Relaxed surfaces of Ba2In2Se5 (Pna21)

Miller indices refer to the conventional cell with roughly a = 14.2 Å, b = 6.7 Å, c = 12.2 Å. A slab's termination, or an adsorbate's site, needn't be the most stable one. Unless it was free, the lattice is the bulk crystal's, which may come from another functional.

A (100) slab (8 Ba, 8 In and 20 Se atoms), relaxed in r2SCAN+rVV10 with the first 14 atoms held:
36
Lattice="6.7073 0 0 0 12.0843 0 0 0 29.3399" pbc="T T F"
Ba 3.524 5.971 12.669
Se 0.139 5.921 12.904
Se 6.568 11.963 13.019
Ba 3.184 12.013 13.253
Se 3.263 3.108 14.142
Ba 6.607 2.903 14.346
Se 1.14 9.083 14.994
In 6.642 6.842 15.311
Se 4.106 6.946 15.919
Se 4.103 10.964 16.148
In 3.252 4.515 16.355
In 6.606 10.557 16.662
Se 0.749 4.921 16.868
Se 0.753 0.903 17.097
Se 2.152 9.309 8.035
Se 5.972 7.135 8.833
Se 5.983 11.232 8.895
In 3.45 7.498 9.212
In 3.508 10.952 9.439
Se 2.661 5.079 9.67
In 0.148 5.103 10.088
Se 2.65 1.144 10.248
In 0.1 0.883 10.602
Se 5.544 3.12 10.918
Ba 0.177 9.125 11.314
Se 3.535 9.072 11.602
In 3.26 0.736 17.767
Se 4.499 2.988 17.989
Ba 3.266 8.875 18.599
Se 6.644 9.229 18.935
Ba 6.651 5.922 19.874
Ba 6.704 0.232 20.185
Se 3.306 6.232 20.247
Se 3.346 11.956 20.222
Ba 3.387 3.245 21.096
Se 0.084 3.119 21.367

A (010) slab (16 Ba, 16 In and 40 Se atoms), relaxed in r2SCAN+rVV10 with the first 36 atoms held:
72
Lattice="12.0843 0 0 0 14.1885 0 0 0 28.1404" pbc="T T F"
Se 9.083 2.033 11.254
Se 4.921 3.907 11.644
Se 0.903 4.136 11.641
Ba 12.013 7.386 12.223
Se 3.108 8.275 12.302
In 4.515 10.488 12.292
In 0.8 11.839 12.328
Ba 8.945 12.804 12.293
Se 5.921 14.131 12.255
Se 11.963 0.057 12.532
Ba 2.903 1.384 12.494
In 6.842 2.35 12.459
In 10.557 3.701 12.495
Se 9.151 5.914 12.484
Ba 5.971 6.802 12.563
Se 6.946 10.052 13.146
Se 10.964 10.282 13.142
Se 3.041 12.156 13.533
Se 3.041 5.061 14.607
Se 6.946 2.958 14.994
Se 10.964 3.187 14.998
Se 11.963 7.152 15.608
Ba 2.903 8.479 15.647
In 10.557 10.795 15.646
Ba 5.971 13.896 15.577
In 6.842 9.444 15.681
Se 9.151 13.008 15.656
Se 3.108 1.18 15.838
In 4.515 3.394 15.848
In 0.8 4.745 15.813
Ba 8.945 5.71 15.847
Ba 12.013 0.292 15.917
Se 5.921 7.037 15.886
Se 4.921 11.001 16.496
Se 0.903 11.23 16.5
Se 9.083 9.127 16.887
Se 11.055 3.36 7.87
Se 6.673 2.777 7.975
Se 3.051 5.082 7.995
In 0.7 4.802 9.014
Ba 3.071 8.223 9.046
Ba 6.109 14.082 8.989
In 4.427 3.231 9.067
Se 0.069 7.299 9.056
Se 9.334 12.933 9.052
Ba 8.64 4.915 9.231
Ba 11.967 0.771 9.334
Se 3.116 0.968 9.303
Se 6.052 7.051 9.384
In 10.723 10.87 9.387
Se 9.444 8.733 9.604
Se 5.041 11.01 9.738
Se 1.108 11.292 9.745
In 7.004 9.357 9.786
In 7.004 2.262 18.354
Se 5.041 3.916 18.402
Se 1.108 4.198 18.396
Se 9.444 1.638 18.536
In 10.723 3.776 18.753
Ba 11.967 7.865 18.806
Se 3.116 8.062 18.837
Se 6.052 14.146 18.756
Ba 8.64 12.01 18.909
Se 0.069 0.205 19.084
Ba 3.071 1.128 19.095
Se 9.334 5.838 19.088
In 4.427 10.326 19.073
In 0.7 11.896 19.126
Ba 6.109 6.988 19.151
Se 3.051 12.177 20.145
Se 6.673 9.871 20.166
Se 11.055 10.454 20.27

A (100) slab (16 Ba, 16 In and 40 Se atoms), relaxed in r2SCAN+rVV10 with the first 30 atoms held:
72
Lattice="12.0843 0 0 0 13.4145 0 0 0 29.9885" pbc="T T F"
Ba 5.971 3.184 12.669
Ba 5.971 9.891 12.669
Se 5.921 6.568 12.904
Se 5.921 13.276 12.904
Se 11.963 0.139 13.019
Se 11.963 6.846 13.019
Ba 12.013 3.524 13.253
Ba 12.013 10.231 13.253
Se 3.108 3.445 14.142
Se 3.108 10.152 14.142
Ba 2.903 0.1 14.346
Ba 2.903 6.807 14.346
Se 9.083 5.568 14.994
Se 9.083 12.275 14.994
In 6.842 0.066 15.311
In 6.842 6.773 15.311
Se 6.946 2.601 15.919
Se 6.946 9.308 15.919
Se 10.964 2.605 16.148
Se 10.964 9.312 16.148
In 4.515 3.455 16.355
In 4.515 10.162 16.355
In 10.557 0.101 16.662
In 10.557 6.808 16.662
Se 4.921 5.958 16.868
Se 4.921 12.666 16.868
Se 0.903 5.955 17.097
Se 0.903 12.662 17.097
In 0.8 3.419 17.706
In 0.8 10.127 17.706
Se 9.293 10.962 7.746
Se 7.23 0.711 8.962
Se 11.025 0.65 8.979
Se 11.038 7.289 8.98
Se 7.213 7.36 8.951
In 7.8 3.306 9.098
In 7.488 9.941 9.161
In 10.887 9.831 9.375
In 10.591 3.155 9.472
Se 5.313 3.954 9.573
Se 5.076 10.717 9.661
In 5.11 6.451 10.047
In 5.11 13.257 10.04
Se 0.873 3.951 10.1
Se 1.072 10.705 10.202
In 0.799 6.498 10.568
In 0.808 13.276 10.562
Se 3.076 1.102 10.862
Se 3.076 7.707 10.858
Ba 9.067 6.64 11.62
Se 9.058 9.989 11.565
Ba 9.069 13.357 11.573
Se 9.081 3.26 11.861
Se 3.016 2.16 17.982
Se 3.018 8.871 17.968
Ba 8.902 10.064 18.611
Ba 8.924 3.379 18.694
Se 9.229 0.002 18.946
Se 9.24 6.727 18.921
Se 5.882 3.2 19.625
Ba 5.945 13.199 19.919
Ba 5.989 6.634 19.962
Se 12.026 3.286 20.188
Ba 0.203 6.63 20.194
Se 11.994 10.002 20.173
Ba 0.231 13.335 20.192
Se 6.238 9.98 20.275
Ba 3.223 9.895 21.1
Ba 3.172 3.234 21.186
Se 3.104 6.523 21.35
Se 3.134 13.247 21.371
Se 7.186 3.927 21.489

A (101) slab (16 Ba, 16 In and 40 Se atoms), relaxed in r2SCAN+rVV10 with the first 36 atoms held:
72
Lattice="6.7073 0 0 0 18.6372 0 0 0 33.6977" pbc="T T F"
Ba 3.454 8.664 12.5
Se 0.091 8.952 12.524
Se 2.601 5.272 12.762
Se 1.14 17.578 13.026
In 0.066 4.742 13.077
Ba 6.537 11.93 13.749
Se 6.568 2.312 13.937
Se 3.215 11.718 13.863
Ba 3.184 2.166 14.127
Se 5.568 5.954 14.989
In 0.101 8.179 15.03
In 6.606 17.264 15.229
Se 4.103 17.919 15.205
Ba 3.253 14.69 15.305
Se 6.616 14.667 15.593
Se 2.605 8.052 15.672
In 3.419 10.483 16.124
Se 5.955 10.087 16.598
Ba 6.607 3.263 17.1
Se 3.263 3.551 17.124
Se 0.753 18.509 17.362
Se 2.214 12.177 17.625
In 3.288 17.978 17.677
Ba 3.524 6.529 18.349
Se 0.139 6.318 18.463
Se 3.492 15.549 18.537
Ba 0.17 15.403 18.727
Se 4.493 0.553 19.589
In 3.252 2.778 19.63
In 3.455 11.863 19.829
Se 5.958 12.518 19.805
Ba 0.1 9.289 19.904
Se 3.445 9.266 20.193
Se 0.749 2.651 20.272
In 6.642 5.082 20.724
Se 4.106 4.686 21.198
Se 0.859 10.435 7.901
Se 3.345 14.442 7.957
Ba 6.683 13.555 8.171
Se 1.74 4.121 8.529
In 3.097 10.126 8.871
Se 0.028 17.169 9.134
Ba 0.494 7.194 9.262
Se 3.763 7.755 9.369
Ba 3.399 17.31 9.428
Se 4.703 11.502 10.316
In 3.359 13.676 10.415
In 3.237 4.062 10.499
Ba 0.153 1.712 10.621
Se 5.715 4.787 10.711
Se 3.506 1.44 11.012
Se 0.887 13.567 11.211
In 6.639 15.995 11.445
Se 4.173 15.522 12.076
Se 0.221 16.857 21.632
Ba 3.555 16.104 21.775
Se 2.545 12.975 22.007
In 6.682 12.512 22.337
Se 1.012 6.646 22.472
Ba 6.101 1.15 22.74
Se 6.557 10.072 23.09
Se 2.797 0.966 23.346
Ba 3.23 9.874 23.34
Se 5.39 14.014 23.97
In 5.84 6.102 24.118
In 0.172 16.073 24.124
Ba 2.66 4.178 24.183
Se 6.138 3.694 24.817
Se 3.806 7.148 25.008
Se 2.515 15.67 25.128
In 3.528 17.954 25.09
Se 6.001 18.073 25.604
